Relaxed surfaces of Ni3Ge4 (C2/m)

Miller indices refer to the conventional cell with roughly a = 11.3 Å, b = 3.8 Å, c = 4.9 Å, beta = 103.4°. A slab's termination, or an adsorbate's site, needn't be the most stable one. Unless it was free, the lattice is the bulk crystal's, which may come from another functional.

A (001) slab (8 Ge and 6 Ni atoms), relaxed in RPBE:
14
Lattice="3.8125 0 0 1.9062 5.7075 0 0 0 21.9581" pbc="T T F"
Ni 3.814 3.205 7.144
Ge 1.907 1.688 7.157
Ge 1.908 4.637 7.625
Ni 3.813 1.122 8.575
Ge 3.811 3.353 9.494
Ge 1.907 0.723 10.082
Ni 1.906 4.792 10.153
Ni 3.813 4.263 11.805
Ge 1.906 2.624 11.876
Ge 1.908 5.701 12.464
Ni 3.812 2.226 13.383
Ge 3.811 4.418 14.333
Ni 3.811 0.142 14.814
Ge 1.905 1.659 14.802

A (001) slab with H added as an adsorbate (16 Ge, 1 H and 12 Ni atoms), relaxed in RPBE with the first 14 atoms held:
29
Lattice="1.9062 5.7075 0 -7.6249 0 0 0 0 21.9581" pbc="T T F"
Ge -5.718 1.688 5.907
Ge -1.905 1.688 5.907
Ni -3.811 3.205 5.894
Ni 0.002 3.205 5.894
Ge -5.717 4.637 6.375
Ge -1.905 4.637 6.375
Ni -3.812 1.122 7.325
Ni 0 1.122 7.325
Ge -3.814 3.353 8.244
Ge -0.002 3.353 8.244
Ge -5.718 0.723 8.832
Ge -1.906 0.723 8.832
Ni -5.719 4.792 8.903
Ni -1.907 4.792 8.903
Ni -0.011 4.236 10.541
Ge -5.718 2.633 10.599
Ni -3.8 4.255 10.573
Ge -1.906 2.597 10.671
Ge -5.72 5.68 11.203
Ge -1.904 5.684 11.206
Ni -3.854 2.216 12.164
Ni 0.043 2.215 12.158
Ge -3.82 4.405 13.098
Ge 0.01 4.41 13.068
Ni -3.829 0.113 13.548
Ni 0.018 0.131 13.547
Ge -1.907 1.604 13.492
Ge -5.717 1.752 13.681
H -5.716 2.437 15.1

A (001) slab with H added as an adsorbate (16 Ge, 1 H and 12 Ni atoms), relaxed in RPBE with the first 14 atoms held:
29
Lattice="1.9062 5.7075 0 -7.6249 0 0 0 0 21.9581" pbc="T T F"
Ge -5.718 1.688 5.907
Ge -1.905 1.688 5.907
Ni -3.811 3.205 5.894
Ni 0.002 3.205 5.894
Ge -5.717 4.637 6.375
Ge -1.905 4.637 6.375
Ni -3.812 1.122 7.325
Ni 0 1.122 7.325
Ge -3.814 3.353 8.244
Ge -0.002 3.353 8.244
Ge -5.718 0.723 8.832
Ge -1.906 0.723 8.832
Ni -5.719 4.792 8.903
Ni -1.907 4.792 8.903
Ni -3.807 4.26 10.55
Ge -5.727 2.614 10.631
Ge -1.905 2.605 10.638
Ni -0.003 4.25 10.572
Ge -3.817 0.037 11.177
Ge -5.72 5.688 11.187
Ni -3.83 2.232 12.145
Ni 0.006 2.159 12.166
Ge -3.741 4.408 13.062
Ge -0.095 4.353 13.093
Ge -1.909 1.657 13.548
Ni -0.016 0.031 13.56
Ni -3.797 0.144 13.556
Ge -5.728 1.623 13.579
H -6.035 4.423 14.277

A (001) slab with O added as an adsorbate (16 Ge, 12 Ni and 1 O atoms), relaxed in RPBE with the first 14 atoms held:
29
Lattice="1.9062 5.7075 0 -7.6249 0 0 0 0 21.9581" pbc="T T F"
Ge -5.718 1.688 5.907
Ge -1.905 1.688 5.907
Ni -3.811 3.205 5.894
Ni 0.002 3.205 5.894
Ge -5.717 4.637 6.375
Ge -1.905 4.637 6.375
Ni -3.812 1.122 7.325
Ni 0 1.122 7.325
Ge -3.814 3.353 8.244
Ge -0.002 3.353 8.244
Ge -5.718 0.723 8.832
Ge -1.906 0.723 8.832
Ni -5.719 4.792 8.903
Ni -1.907 4.792 8.903
Ge -5.663 2.645 10.561
Ni -3.786 4.242 10.552
Ni -0.011 4.292 10.593
Ge -1.909 2.601 10.68
Ge 0.015 0.053 11.129
Ge -1.891 5.696 11.23
Ni 0.13 2.223 12.033
Ni -3.865 2.173 12.257
Ge -4.133 4.424 13.012
Ge 0.198 4.282 13.189
Ni -0.177 0.284 13.554
Ge -5.761 1.611 13.64
Ge -1.853 2.06 13.558
Ni -2.143 5.617 13.58
O -1.391 3.926 14.215

A (001) slab with O added as an adsorbate (16 Ge, 12 Ni and 1 O atoms), relaxed in RPBE with the first 14 atoms held:
29
Lattice="1.9062 5.7075 0 -7.6249 0 0 0 0 21.9581" pbc="T T F"
Ge -5.718 1.688 5.907
Ge -1.905 1.688 5.907
Ni -3.811 3.205 5.894
Ni 0.002 3.205 5.894
Ge -5.717 4.637 6.375
Ge -1.905 4.637 6.375
Ni -3.812 1.122 7.325
Ni 0 1.122 7.325
Ge -3.814 3.353 8.244
Ge -0.002 3.353 8.244
Ge -5.718 0.723 8.832
Ge -1.906 0.723 8.832
Ni -5.719 4.792 8.903
Ni -1.907 4.792 8.903
Ge -1.919 2.645 10.576
Ge -5.709 2.679 10.557
Ni -3.797 4.328 10.569
Ni -0.017 4.296 10.566
Ge 1.899 5.698 11.227
Ge -3.801 0.021 11.28
Ni 0.061 2.194 12.078
Ni -3.876 2.3 12.146
Ge 0.056 4.346 13.057
Ge -3.831 4.525 13.111
Ge -5.71 1.58 13.536
Ge -1.903 2.355 13.517
Ni -3.687 0.153 13.648
Ni -0.089 0.163 13.652
O -1.898 0.848 14.536

A (001) slab (16 Ge and 12 Ni atoms), relaxed in RPBE with the first 14 atoms held:
28
Lattice="1.9062 5.7075 0 -7.6249 0 0 0 0 21.9581" pbc="T T F"
Ge -5.718 1.688 5.907
Ge -1.905 1.688 5.907
Ni -3.811 3.205 5.894
Ni 0.002 3.205 5.894
Ge -5.717 4.637 6.375
Ge -1.905 4.637 6.375
Ni -3.812 1.122 7.325
Ni 0 1.122 7.325
Ge -3.814 3.353 8.244
Ge -0.002 3.353 8.244
Ge -5.718 0.723 8.832
Ge -1.906 0.723 8.832
Ni -5.719 4.792 8.903
Ni -1.907 4.792 8.903
Ge -5.718 2.613 10.631
Ge -1.904 2.612 10.631
Ni -3.811 4.253 10.556
Ni 0.001 4.256 10.557
Ge -5.717 5.692 11.214
Ge -1.906 5.691 11.215
Ni -3.81 2.213 12.133
Ni 0.003 2.217 12.133
Ge -3.808 4.406 13.082
Ge 0.006 4.41 13.083
Ge -5.715 1.675 13.549
Ni -3.811 0.135 13.569
Ni 0.007 0.136 13.567
Ge -1.902 1.669 13.551
